Relaxed point defects in TlLa3O6 (Ia-3)

Each is one defect in a periodic cell, named by the atoms that it adds and removes. Nearby atoms may have rearranged, and its site needn't be the most stable one. Unless it was free, the lattice is the bulk crystal's, which may come from another functional.

Tl in place of one O atom (La24O47Tl9, charge +1), loosely relaxed in r2SCAN:
80
Lattice="0 0 -11.2155 0 11.2155 0 11.2155 0 0" pbc="T T T"
La 2.746 5.271 -11.183
La 8.472 5.964 -11.21
La 2.856 10.887 -11.175
La 5.708 2.811 -10.93
La 0.062 8.4 -10.854
O 0.776 4.389 -10.155
O 4.258 1.236 -9.975
O 9.522 9.809 -9.97
O 7.406 4.243 -9.913
O 1.779 7.037 -9.876
O 6.908 7.355 -9.87
O 4.397 9.411 -9.852
O 10.126 1.692 -9.834
O 4.316 4.387 -9.556
O 7.113 1.262 -9.48
O 9.822 6.931 -9.451
O 1.42 9.97 -9.452
Tl 1.557 2.319 -9.003
La 5.472 10.989 -8.569
Tl 8.472 2.793 -8.415
La 6.03 5.697 -8.428
Tl 2.825 8.415 -8.39
Tl 8.443 8.367 -8.391
La 0.279 5.679 -8.33
La 10.784 11.066 -8.336
Tl 4.127 2.907 -7.858
O 9.776 4.307 -7.282
O 4.265 6.909 -7.316
O 7.082 9.871 -7.314
O 6.683 3.865 -6.957
O 1.112 0.885 -6.88
O 9.407 1.352 -6.877
O 1.575 4.198 -6.88
O 1.334 7.392 -6.93
O 9.919 9.39 -6.917
O 4.079 10.01 -6.858
O 7.321 6.956 -6.835
La 11.197 2.739 -5.869
La 5.625 8.407 -5.902
La 8.403 5.253 -5.591
La 2.813 5.912 -5.628
La 2.783 0.227 -5.48
La 8.452 10.825 -5.544
La 0.034 8.399 -5.221
La 5.765 2.835 -5.025
O 3.962 4.234 -4.373
O 9.518 6.944 -4.364
O 7.42 1.337 -4.265
O 1.764 9.812 -4.271
O 9.931 3.866 -4.213
O 4.329 7.325 -4.228
O 6.901 9.474 -4.195
O 1.334 1.737 -4.107
O 4.328 1.244 -3.957
O 1.404 6.852 -3.903
O 6.983 4.357 -3.839
O 9.887 9.919 -3.83
Tl 2.826 2.809 -2.777
Tl 8.454 2.78 -2.788
La 5.232 5.623 -2.787
La 10.89 5.624 -2.832
Tl 2.82 8.37 -2.76
Tl 8.45 8.392 -2.774
La 5.985 11.175 -2.759
La 0.391 11.185 -2.734
O 1.403 4.341 -1.804
O 9.861 1.224 -1.747
O 7.006 6.859 -1.732
O 4.253 9.938 -1.712
O 6.929 1.703 -1.38
O 4.335 3.86 -1.384
O 9.995 7.326 -1.362
O 9.42 4.249 -1.349
O 1.321 9.479 -1.329
O 1.746 1.363 -1.186
O 3.866 6.949 -1.249
O 7.349 9.845 -1.228
La 11.149 2.852 -0.503
La 5.631 8.38 -0.387
La 8.495 0.322 -0.003

Tl in place of one O atom (La24O47Tl9, charge +3), loosely relaxed in r2SCAN:
80
Lattice="0 0 -11.2155 0 11.2155 0 11.2155 0 0" pbc="T T T"
La 8.448 0.337 -11.211
La 5.592 2.78 -10.996
La 11.161 8.418 -10.93
O 4.124 1.154 -9.978
O 7.142 4.299 -9.968
O 1.523 6.863 -10.025
O 9.578 9.91 -9.981
O 9.979 1.697 -9.857
O 1.101 3.957 -9.891
O 6.835 7.369 -9.865
O 4.189 9.231 -9.897
O 9.734 6.919 -9.469
O 1.389 9.862 -9.49
O 6.956 1.458 -9.17
O 4.14 4.081 -9.249
La 5.444 10.703 -8.659
Tl 2.403 2.833 -8.573
Tl 8.534 2.801 -8.469
Tl 2.663 8.265 -8.53
La 0.217 5.646 -8.39
La 5.923 5.731 -8.41
Tl 8.481 8.361 -8.401
La 10.895 11.162 -8.41
Tl 5.173 2.423 -7.735
O 1.548 1.291 -7.383
O 9.67 4.261 -7.39
O 4.155 7.031 -7.378
O 7.156 9.779 -7.404
O 1.242 7.325 -7.013
O 10.005 9.501 -6.966
O 9.658 1.282 -6.81
O 6.583 3.987 -6.801
O 1.527 4.32 -6.837
O 7.227 6.917 -6.831
O 4.343 10.209 -6.771
La 11.202 2.797 -5.881
La 5.626 8.42 -5.879
La 8.352 5.283 -5.566
La 2.775 5.944 -5.636
La 8.475 10.86 -5.61
La 2.879 0.309 -5.546
La 0.005 8.41 -5.264
La 5.748 2.878 -4.763
O 9.507 6.96 -4.391
O 1.757 9.883 -4.413
O 3.807 4.201 -4.264
O 7.527 1.397 -4.185
O 1.327 1.731 -4.225
O 9.967 3.918 -4.247
O 4.293 7.355 -4.246
O 6.963 9.428 -4.193
O 4.36 1.183 -3.978
O 1.385 6.871 -3.899
O 9.887 9.957 -3.911
O 7.007 4.446 -3.729
Tl 2.722 2.849 -2.784
La 10.85 5.635 -2.825
La 5.18 5.706 -2.765
Tl 2.765 8.4 -2.807
Tl 8.441 8.403 -2.809
La 5.997 11.117 -2.767
La 0.367 11.194 -2.826
Tl 8.528 2.773 -2.75
O 9.884 1.179 -1.664
O 1.316 4.397 -1.665
O 6.932 6.862 -1.706
O 4.221 9.931 -1.735
O 4.307 3.904 -1.369
O 9.868 7.342 -1.41
O 1.258 9.475 -1.417
O 1.771 1.407 -1.269
O 6.855 1.629 -1.327
O 9.435 4.19 -1.283
O 3.821 6.952 -1.238
O 7.332 9.847 -1.197
La 11.182 2.784 -0.398
La 5.6 8.364 -0.408
La 2.741 5.258 -0.01
La 8.321 5.931 -0.018
La 2.803 10.842 -0.024

Tl in place of one O atom (La24O47Tl9, charge +5), loosely relaxed in r2SCAN:
80
Lattice="0 0 -11.2155 0 11.2155 0 11.2155 0 0" pbc="T T T"
La 11.159 8.395 -10.991
O 1.521 6.879 -10.028
O 9.65 9.886 -9.999
O 10.06 1.625 -9.89
O 1.056 3.966 -9.919
O 6.934 4.188 -9.863
O 6.843 7.344 -9.878
O 4.328 9.456 -9.856
O 4.277 1.478 -9.55
O 9.708 6.911 -9.475
O 1.44 9.834 -9.507
O 7.129 1.364 -9.212
O 3.988 4.296 -9.209
Tl 2.589 8.264 -8.605
Tl 8.711 2.689 -8.504
Tl 2.378 2.947 -8.503
Tl 8.583 8.39 -8.478
La 5.577 10.776 -8.499
La 0.182 5.629 -8.39
La 5.792 5.967 -8.411
La 10.98 11.149 -8.405
Tl 5.493 2.773 -8.322
O 1.669 1.288 -7.366
O 9.586 4.26 -7.389
O 4.109 7.388 -7.399
O 7.276 9.625 -7.432
O 1.189 7.239 -7.002
O 10.102 9.55 -6.965
O 9.678 1.284 -6.851
O 6.282 3.927 -6.835
O 1.517 4.295 -6.846
O 6.964 6.821 -6.652
O 4.987 10.993 -6.293
La 11.193 2.773 -5.858
La 5.641 8.504 -5.772
La 8.257 5.226 -5.551
La 2.757 5.963 -5.634
La 8.526 10.84 -5.61
La 2.846 0.301 -5.441
La 11.195 8.356 -5.265
La 5.609 2.704 -4.873
O 9.466 6.876 -4.419
O 1.859 9.757 -4.376
O 1.24 1.618 -4.258
O 9.919 3.882 -4.269
O 3.794 4.176 -4.339
O 4.287 7.357 -4.282
O 7.487 1.355 -4.22
O 7.057 9.33 -4.142
O 1.34 6.793 -3.923
O 9.928 9.941 -3.942
O 6.877 4.27 -3.835
O 4.159 1.284 -3.657
La 10.809 5.577 -2.859
La 5.177 5.679 -2.86
Tl 8.508 2.707 -2.824
Tl 2.697 2.823 -2.807
Tl 8.45 8.337 -2.783
Tl 2.741 8.358 -2.803
La 5.983 11.045 -2.805
La 0.357 11.153 -2.802
O 1.322 4.322 -1.762
O 9.87 1.132 -1.687
O 4.262 9.972 -1.655
O 6.873 6.732 -1.629
O 6.842 1.512 -1.365
O 4.312 4.017 -1.371
O 9.812 7.278 -1.405
O 9.318 4.108 -1.301
O 3.717 7.001 -1.307
O 1.315 9.517 -1.34
O 1.783 1.382 -1.208
O 7.326 9.779 -1.224
La 11.177 2.752 -0.43
La 5.577 8.355 -0.405
La 5.633 2.814 -0.067
La 2.694 5.263 -0.062
La 8.466 0.258 -0.027
La 8.26 5.857 -0.004
La 2.846 10.849 -0.028

Tl in place of one O atom (La24O47Tl9, charge -1), loosely relaxed in r2SCAN:
80
Lattice="0 0 -11.2155 0 11.2155 0 11.2155 0 0" pbc="T T T"
La 8.482 0.393 -11.182
La 2.728 5.256 -11.17
La 8.5 5.909 -11.209
La 5.742 2.853 -10.984
La 0.072 8.406 -10.877
O 0.801 4.319 -10.094
O 9.552 9.862 -10.063
O 4.285 1.225 -10.021
O 7.406 4.268 -9.88
O 1.721 6.988 -9.901
O 4.183 9.169 -9.935
O 10.097 1.713 -9.842
O 6.919 7.434 -9.81
O 4.339 4.335 -9.548
O 1.406 10.027 -9.505
O 7.116 1.41 -9.39
O 9.813 6.959 -9.406
La 5.645 10.783 -8.957
Tl 1.73 2.432 -8.891
Tl 8.491 2.849 -8.405
La 6.019 5.731 -8.419
Tl 2.781 8.411 -8.435
Tl 8.463 8.389 -8.413
La 10.82 11.116 -8.378
La 0.263 5.691 -8.343
Tl 4.457 2.679 -7.953
O 4.251 6.931 -7.353
O 7.129 9.877 -7.413
O 9.75 4.334 -7.297
O 1.372 7.427 -6.999
O 9.933 9.412 -7.011
O 4.163 10.129 -7.044
O 9.425 1.401 -6.898
O 6.663 3.931 -6.931
O 1.518 4.23 -6.859
O 1.125 0.856 -6.85
O 7.28 6.985 -6.785
La 5.593 8.508 -5.959
La 11.201 2.73 -5.871
La 2.861 5.9 -5.686
La 2.897 0.247 -5.571
La 8.406 5.326 -5.581
La 8.407 10.903 -5.594
La 0.07 8.482 -5.306
La 5.792 2.849 -5.013
O 3.939 4.201 -4.414
O 9.674 6.965 -4.417
O 1.883 9.838 -4.366
O 6.647 9.843 -4.362
O 4.396 7.276 -4.312
O 7.466 1.414 -4.222
O 9.942 3.865 -4.234
O 10.068 10.157 -4.154
O 1.433 1.798 -4.148
O 1.472 6.888 -3.958
O 4.367 1.243 -3.887
O 6.976 4.437 -3.888
La 10.973 5.611 -2.854
La 0.448 0.016 -2.823
Tl 2.845 2.811 -2.793
Tl 8.512 2.799 -2.805
La 5.185 5.61 -2.795
Tl 2.814 8.354 -2.843
Tl 8.641 8.502 -2.752
La 5.932 0 -2.67
O 4.17 9.824 -1.86
O 1.425 4.326 -1.768
O 9.913 1.16 -1.736
O 7.016 1.839 -1.426
O 4.307 3.804 -1.413
O 9.477 4.191 -1.36
O 6.758 6.494 -1.361
O 1.251 9.55 -1.372
O 3.72 6.91 -1.304
O 1.783 1.365 -1.189
O 10.236 7.032 -1.216
La 11.184 2.813 -0.48
La 5.569 8.287 -0.386
O 6.482 10.427 -0.224
La 2.852 10.858 -0.022

Tl in place of one O atom (La24O47Tl9, charge -3), relaxed in r2SCAN:
80
Lattice="0 0 -11.2155 0 11.2155 0 11.2155 0 0" pbc="T T T"
La 2.81 5.237 -11.161
La 8.509 5.948 -11.211
La 2.875 10.947 -11.128
La 5.753 2.756 -10.872
La 0.099 8.45 -10.881
O 0.577 4.564 -10.262
O 6.764 6.989 -10.071
O 9.787 9.978 -10.075
O 1.857 7.063 -9.963
O 7.505 4.14 -9.902
O 4.301 1.243 -9.774
O 10.196 1.781 -9.778
O 4.471 9.408 -9.821
O 7.197 1.15 -9.455
O 4.337 4.332 -9.533
O 9.718 7.072 -9.464
O 1.487 9.993 -9.398
Tl 1.532 2.495 -9.011
Tl 8.212 8.652 -8.602
La 5.528 11.006 -8.453
Tl 8.507 2.769 -8.387
La 6.046 5.649 -8.397
La 0.167 5.788 -8.393
Tl 2.86 8.408 -8.428
La 10.886 11.09 -8.313
Tl 4.113 2.879 -7.815
O 4.258 6.849 -7.388
O 9.774 4.386 -7.256
O 1.564 4.166 -7.157
O 1.309 7.409 -7.066
O 1.268 1.077 -7.016
O 6.763 3.752 -6.983
O 3.889 9.812 -6.934
O 9.472 1.392 -6.829
O 9.935 9.596 -6.821
O 7.088 6.87 -6.644
O 6.167 0.298 -6.289
La 0.018 2.815 -5.894
La 2.839 5.752 -5.774
La 5.508 8.334 -5.826
La 2.836 0.23 -5.554
La 8.356 5.244 -5.546
La 8.377 10.873 -5.522
La 0.019 8.362 -5.301
La 5.871 2.512 -5.151
O 1.551 9.951 -4.503
O 3.982 4.044 -4.446
O 1.148 6.404 -4.438
O 9.467 6.943 -4.358
O 4.409 7.019 -4.386
O 1.362 1.772 -4.193
O 9.968 3.88 -4.236
O 6.877 9.389 -4.184
O 7.643 1.319 -4.054
O 4.317 1.149 -3.868
O 6.988 4.187 -3.882
O 9.834 9.877 -3.775
La 10.924 5.605 -2.878
Tl 2.899 2.78 -2.823
La 5.28 5.483 -2.828
Tl 8.465 8.351 -2.793
La 0.395 11.208 -2.803
Tl 8.484 2.794 -2.742
La 5.988 11.092 -2.705
Tl 2.654 8.184 -2.637
O 1.477 4.388 -1.817
O 7.101 6.82 -1.845
O 9.923 1.258 -1.718
O 4.329 10.02 -1.513
O 9.406 4.198 -1.373
O 10.099 7.277 -1.356
O 6.885 1.59 -1.292
O 4.401 3.754 -1.35
O 1.851 1.467 -1.238
O 7.42 9.786 -1.185
O 4.167 6.682 -1.104
O 1.14 9.871 -1.133
La 0.011 2.863 -0.517
La 5.627 8.319 -0.374
La 8.563 0.312 -0.025

Tl in place of one O atom (La24O47Tl9, charge +2, atomic moments summing to 0.8 μB), loosely relaxed in r2SCAN:
80
Lattice="0 0 -11.2155 0 11.2155 0 11.2155 0 0" pbc="T T T"
La 2.772 5.265 -11.199
La 2.859 10.891 -11.173
La 5.736 2.829 -10.974
La 0.032 8.404 -10.894
O 4.298 1.236 -9.988
O 0.88 4.214 -10.004
O 1.651 6.945 -9.953
O 9.545 9.821 -9.965
O 7.376 4.262 -9.901
O 6.888 7.349 -9.887
O 10.307 1.613 -9.835
O 4.359 9.375 -9.84
O 4.314 4.376 -9.577
O 9.787 6.938 -9.455
O 7.18 1.321 -9.432
O 1.462 9.909 -9.417
Tl 1.511 2.443 -8.827
La 5.532 10.937 -8.584
Tl 2.782 8.341 -8.477
Tl 8.454 2.785 -8.389
La 5.989 5.717 -8.443
Tl 8.446 8.349 -8.382
La 0.223 5.72 -8.318
La 10.811 11.029 -8.333
Tl 4.265 2.82 -7.947
O 4.194 7.014 -7.374
O 9.706 4.263 -7.33
O 7.144 9.812 -7.347
O 1.242 1.067 -7.05
O 6.578 3.883 -6.959
O 1.302 7.379 -6.951
O 9.463 1.311 -6.861
O 9.953 9.399 -6.882
O 1.453 4.257 -6.819
O 7.275 6.94 -6.825
O 4.29 10.218 -6.77
La 5.612 8.43 -5.893
La 11.137 2.766 -5.817
La 8.352 5.268 -5.58
La 2.786 5.905 -5.633
La 2.839 0.266 -5.485
La 8.458 10.817 -5.533
La 0.027 8.39 -5.203
La 5.728 2.822 -5.027
O 3.904 4.211 -4.366
O 9.499 6.94 -4.364
O 7.455 1.367 -4.26
O 1.768 9.842 -4.325
O 9.906 3.894 -4.21
O 4.313 7.325 -4.239
O 6.907 9.463 -4.187
O 1.35 1.765 -4.111
O 4.367 1.192 -3.991
O 6.947 4.37 -3.852
O 1.409 6.843 -3.887
O 9.895 9.921 -3.821
Tl 2.791 2.847 -2.778
Tl 8.444 2.775 -2.784
La 5.218 5.635 -2.799
La 10.858 5.628 -2.818
Tl 2.822 8.373 -2.767
Tl 8.436 8.395 -2.775
La 5.994 11.171 -2.757
La 0.412 11.167 -2.746
O 9.889 1.202 -1.741
O 1.359 4.378 -1.733
O 6.986 6.857 -1.743
O 4.243 9.947 -1.7
O 6.947 1.685 -1.367
O 4.321 3.826 -1.423
O 9.967 7.325 -1.364
O 9.405 4.224 -1.319
O 1.332 9.473 -1.344
O 1.761 1.37 -1.187
O 3.869 6.94 -1.241
O 7.354 9.854 -1.205
La 11.164 2.814 -0.516
La 5.628 8.373 -0.393
La 8.534 0.319 -0.006
La 8.419 5.958 -0.001

Tl in place of one O atom (La24O47Tl9, charge +4, atomic moments summing to 0.8 μB), loosely relaxed in r2SCAN:
80
Lattice="0 0 -11.2155 0 11.2155 0 11.2155 0 0" pbc="T T T"
La 5.624 2.792 -11.064
La 11.175 8.4 -10.962
O 1.541 6.851 -10.024
O 9.634 9.898 -10.013
O 10.009 1.664 -9.903
O 1.091 3.928 -9.907
O 6.834 7.315 -9.936
O 4.264 9.316 -9.861
O 4.055 1.287 -9.751
O 7.174 4.2 -9.806
O 9.734 6.92 -9.472
O 1.427 9.84 -9.492
O 6.974 1.373 -9.258
O 4.135 4.151 -9.268
Tl 2.411 2.836 -8.572
Tl 8.648 2.776 -8.571
Tl 2.619 8.231 -8.593
La 5.487 10.733 -8.567
La 0.21 5.612 -8.39
La 5.862 5.868 -8.434
Tl 8.537 8.339 -8.423
La 10.936 11.152 -8.419
Tl 5.351 2.589 -7.941
O 7.245 9.708 -7.472
O 1.58 1.272 -7.36
O 9.637 4.295 -7.357
O 4.137 7.214 -7.393
O 1.212 7.256 -7.007
O 10.086 9.567 -6.952
O 9.581 1.337 -6.906
O 1.559 4.274 -6.864
O 7.195 6.911 -6.831
O 6.275 4.163 -6.679
O 4.754 10.61 -6.427
La 11.182 2.783 -5.897
La 5.658 8.451 -5.834
La 8.304 5.257 -5.559
La 2.782 5.946 -5.64
La 8.484 10.867 -5.632
La 2.835 0.305 -5.478
La 11.208 8.383 -5.27
La 5.641 2.817 -4.761
O 9.477 6.918 -4.398
O 1.79 9.816 -4.395
O 1.233 1.658 -4.251
O 9.929 3.887 -4.264
O 4.294 7.373 -4.258
O 7.447 1.359 -4.232
O 3.761 4.207 -4.243
O 7.015 9.389 -4.189
O 1.372 6.83 -3.923
O 9.897 9.949 -3.938
O 4.187 1.264 -3.76
O 6.957 4.331 -3.713
Tl 8.497 2.742 -2.788
Tl 2.703 2.808 -2.794
La 10.845 5.595 -2.849
La 5.173 5.697 -2.783
Tl 2.754 8.373 -2.803
Tl 8.454 8.379 -2.81
La 5.982 11.089 -2.798
La 0.345 11.165 -2.817
O 9.843 1.18 -1.711
O 1.343 4.346 -1.725
O 6.925 6.825 -1.707
O 4.244 9.964 -1.682
O 9.872 7.307 -1.414
O 1.301 9.486 -1.385
O 6.824 1.587 -1.341
O 4.365 3.978 -1.312
O 9.417 4.179 -1.286
O 3.779 6.976 -1.263
O 1.767 1.383 -1.245
O 7.338 9.815 -1.24
La 11.174 2.772 -0.435
La 5.593 8.368 -0.422
La 8.439 0.291 -0.018
La 2.737 5.234 -0.038
La 8.318 5.907 -0.034
La 2.829 10.853 -0.017
